Relaxed structures from a DFT study of the etch step *Ga + *NH2 + HF(g) → *Ga-F + NH3(g) (HF turning NH2 into NH3) on GaN(10-10), with one NH2 on each top Ga and one H on each top N

They can include metastable forms, forms that only their symmetry keeps from distorting, and reference structures, such as a clean host or a free molecule. Many lattices were held, and may come from another functional. Learned potentials proposed many of the starting structures, and made any amorphous part.

A slab (1 F, 48 Ga, 34 H and 59 N atoms), relaxed in r2SCAN+rVV10 with the first 72 atoms held:
142
Lattice="10.8451 0 0 -4.9375 9.0948 0 0 0 27.5" pbc="T T F"
H 2.153 0.94 6
H 4.947 2.454 6.001
H 7.739 3.969 6
H -0.313 5.485 6.001
H 2.476 7.003 6
H 5.271 8.517 6.001
H 4.32 0.944 6.148
H 7.113 2.458 6.148
H -0.94 3.975 6.149
H 1.854 5.49 6.149
H 4.644 7.007 6.148
H -3.407 8.523 6.148
N 1.445 0.383 6.471
N 4.237 1.899 6.471
N 7.03 3.414 6.471
N -1.023 4.93 6.472
N 1.769 6.446 6.472
N 4.561 7.962 6.471
H 8.385 1.216 7.479
H 0.332 2.733 7.479
H 3.125 4.248 7.479
H 5.918 5.764 7.479
H -2.135 7.279 7.479
H 0.656 8.796 7.479
Ga 1.394 0.711 8.309
Ga 4.186 2.227 8.309
Ga 6.979 3.743 8.309
Ga -1.074 5.258 8.309
Ga 1.718 6.775 8.31
Ga 4.51 8.29 8.309
N 8.537 0.934 8.448
N 0.484 2.45 8.448
N 3.276 3.966 8.448
N 6.068 5.481 8.448
N -1.985 6.997 8.448
N 0.807 8.513 8.448
Ga 6.809 0.778 9.312
N 3.084 0.95 9.274
Ga -1.244 2.294 9.312
N 5.876 2.466 9.274
Ga 1.548 3.81 9.312
N 8.668 3.982 9.274
Ga 4.341 5.326 9.312
N 0.615 5.498 9.275
Ga -3.712 6.841 9.312
N 3.407 7.013 9.274
Ga -0.92 8.357 9.312
N 6.199 8.529 9.274
N 7.122 0.198 11.127
Ga 2.79 1.514 11.105
N -0.93 1.714 11.127
Ga 5.582 3.03 11.106
N 1.862 3.23 11.127
Ga 8.374 4.546 11.106
N 4.654 4.745 11.127
Ga 0.321 6.062 11.106
N -3.399 6.261 11.127
Ga 3.113 7.577 11.106
N -0.607 7.777 11.128
Ga 5.905 9.093 11.105
Ga 5.421 0.001 12.048
N 1.697 0.198 12.031
Ga 8.213 1.517 12.047
N 4.489 1.714 12.031
Ga 0.16 3.033 12.048
N 7.282 3.229 12.032
Ga 2.952 4.549 12.048
N -0.771 4.745 12.031
Ga 5.745 6.064 12.048
N 2.021 6.261 12.031
Ga -2.309 7.58 12.048
N 4.813 7.777 12.031
Ga 1.393 0.761 13.867
N 8.514 0.957 13.881
Ga 4.185 2.277 13.867
N 0.462 2.472 13.88
Ga 6.977 3.787 13.867
N 3.254 3.989 13.881
Ga -1.074 5.308 13.866
N 6.044 5.5 13.878
Ga 1.719 6.822 13.868
N -2.005 7.021 13.878
Ga 4.506 8.339 13.868
N 0.791 8.536 13.878
Ga 6.817 0.757 14.813
N 3.093 0.959 14.797
Ga 9.606 2.275 14.807
N 5.884 2.472 14.793
Ga 1.555 3.787 14.808
N -2.164 3.99 14.787
Ga 4.346 5.304 14.813
N 0.626 5.504 14.793
Ga 7.132 6.82 14.791
N 3.418 7.021 14.796
Ga -0.908 8.343 14.793
N 6.209 8.538 14.795
Ga 10.824 0.019 16.619
N 7.109 0.195 16.645
Ga 2.78 1.546 16.62
N 9.9 1.714 16.639
Ga 5.574 3.055 16.618
N 1.844 3.234 16.641
Ga 8.363 4.558 16.611
N 4.64 4.75 16.645
Ga 0.32 6.079 16.614
N 7.434 6.257 16.62
Ga 3.106 7.596 16.621
N -0.604 7.78 16.625
N 1.712 0.173 17.502
N 4.503 1.697 17.5
N 7.301 3.203 17.488
N -0.761 4.732 17.502
N 2.036 6.242 17.503
Ga -2.309 7.566 17.489
N 4.832 7.746 17.506
Ga 8.211 1.486 17.611
Ga 0.16 2.997 17.61
Ga 2.955 4.515 17.615
Ga 5.761 6.018 17.616
Ga 0.488 9.067 17.616
H 4.33 2.074 18.44
H 7.086 3.629 18.407
H -0.964 5.078 18.445
H 1.832 6.624 18.437
H 4.664 8.118 18.449
H 1.548 0.523 18.454
F -2 6.992 19.187
N 0.476 2.328 19.345
N 6.233 5.308 19.286
N 0.744 8.364 19.349
N 8.533 0.822 19.351
N 3.278 3.865 19.354
H 7.856 0.101 19.598
H -0.246 1.654 19.602
H 2.568 3.184 19.619
H -0.095 7.855 19.631
H 5.467 4.948 19.843
H 6.823 5.906 19.855
H 8.473 1.526 20.081
H 0.488 3.031 20.078
H 3.276 4.577 20.079
H 0.879 9.079 20.059

A slab (1 F, 48 Ga, 34 H and 59 N atoms), relaxed in r2SCAN+rVV10 with the first 72 atoms held:
142
Lattice="10.8451 0 0 -4.9375 9.0948 0 0 0 27.5" pbc="T T F"
H 2.153 0.94 6
H 4.947 2.454 6.001
H 7.739 3.969 6
H -0.313 5.485 6.001
H 2.476 7.003 6
H 5.271 8.517 6.001
H 4.32 0.944 6.148
H 7.113 2.458 6.148
H -0.94 3.975 6.149
H 1.854 5.49 6.149
H 4.644 7.007 6.148
H -3.407 8.523 6.148
N 1.445 0.383 6.471
N 4.237 1.899 6.471
N 7.03 3.414 6.471
N -1.023 4.93 6.472
N 1.769 6.446 6.472
N 4.561 7.962 6.471
H 8.385 1.216 7.479
H 0.332 2.733 7.479
H 3.125 4.248 7.479
H 5.918 5.764 7.479
H -2.135 7.279 7.479
H 0.656 8.796 7.479
Ga 1.394 0.711 8.309
Ga 4.186 2.227 8.309
Ga 6.979 3.743 8.309
Ga -1.074 5.258 8.309
Ga 1.718 6.775 8.31
Ga 4.51 8.29 8.309
N 8.537 0.934 8.448
N 0.484 2.45 8.448
N 3.276 3.966 8.448
N 6.068 5.481 8.448
N -1.985 6.997 8.448
N 0.807 8.513 8.448
Ga 6.809 0.778 9.312
N 3.084 0.95 9.274
Ga -1.244 2.294 9.312
N 5.876 2.466 9.274
Ga 1.548 3.81 9.312
N 8.668 3.982 9.274
Ga 4.341 5.326 9.312
N 0.615 5.498 9.275
Ga -3.712 6.841 9.312
N 3.407 7.013 9.274
Ga -0.92 8.357 9.312
N 6.199 8.529 9.274
N 7.122 0.198 11.127
Ga 2.79 1.514 11.105
N -0.93 1.714 11.127
Ga 5.582 3.03 11.106
N 1.862 3.23 11.127
Ga 8.374 4.546 11.106
N 4.654 4.745 11.127
Ga 0.321 6.062 11.106
N -3.399 6.261 11.127
Ga 3.113 7.577 11.106
N -0.607 7.777 11.128
Ga 5.905 9.093 11.105
Ga 5.421 0.001 12.048
N 1.697 0.198 12.031
Ga 8.213 1.517 12.047
N 4.489 1.714 12.031
Ga 0.16 3.033 12.048
N 7.282 3.229 12.032
Ga 2.952 4.549 12.048
N -0.771 4.745 12.031
Ga 5.745 6.064 12.048
N 2.021 6.261 12.031
Ga -2.309 7.58 12.048
N 4.813 7.777 12.031
Ga 1.394 0.76 13.868
N 8.515 0.955 13.88
Ga 4.187 2.276 13.868
N 0.464 2.471 13.88
Ga 6.978 3.787 13.867
N 3.256 3.989 13.882
Ga -1.072 5.306 13.866
N 6.045 5.5 13.878
Ga 1.721 6.821 13.868
N -2.003 7.02 13.878
Ga 4.508 8.338 13.869
N 0.792 8.535 13.877
Ga 6.818 0.756 14.813
N 3.094 0.956 14.796
Ga 9.608 2.272 14.806
N 5.886 2.471 14.792
Ga 1.557 3.786 14.809
N -2.162 3.988 14.787
Ga 4.348 5.304 14.815
N 0.629 5.502 14.794
Ga 7.135 6.82 14.791
N 3.419 7.02 14.798
Ga -0.905 8.34 14.793
N -4.635 8.536 14.796
Ga 10.826 0.016 16.621
N 7.111 0.193 16.645
Ga 2.784 1.543 16.619
N 9.902 1.711 16.638
Ga 5.578 3.053 16.617
N 1.848 3.232 16.642
Ga 8.366 4.556 16.61
N 4.646 4.75 16.646
Ga 0.325 6.075 16.616
N 7.438 6.256 16.62
Ga 3.107 7.595 16.624
N -0.599 7.776 16.625
N 1.715 0.171 17.502
N 4.506 1.695 17.495
N 7.304 3.202 17.486
N -0.758 4.73 17.502
N 2.04 6.237 17.509
Ga -2.303 7.564 17.49
N 4.834 7.745 17.51
Ga 8.213 1.484 17.612
Ga 0.162 2.994 17.608
Ga 2.964 4.508 17.618
Ga 5.767 6.019 17.617
Ga 0.489 9.067 17.615
H 4.327 2.077 18.433
H 7.091 3.627 18.405
H -0.962 5.073 18.444
H 1.84 6.617 18.443
H 1.554 0.519 18.455
H 4.664 8.117 18.451
F -1.997 6.99 19.189
N 0.471 2.336 19.348
N 3.291 3.83 19.346
N 6.247 5.314 19.287
N 8.528 0.823 19.355
N 0.742 8.386 19.357
H 7.842 0.111 19.602
H -0.245 1.655 19.603
H 2.553 3.181 19.619
H -0.086 7.859 19.634
H 6.847 5.915 19.843
H 5.49 4.964 19.861
H 5.78 0.023 20.056
H 8.469 1.533 20.08
H 0.465 3.044 20.076
H 3.342 4.529 20.08
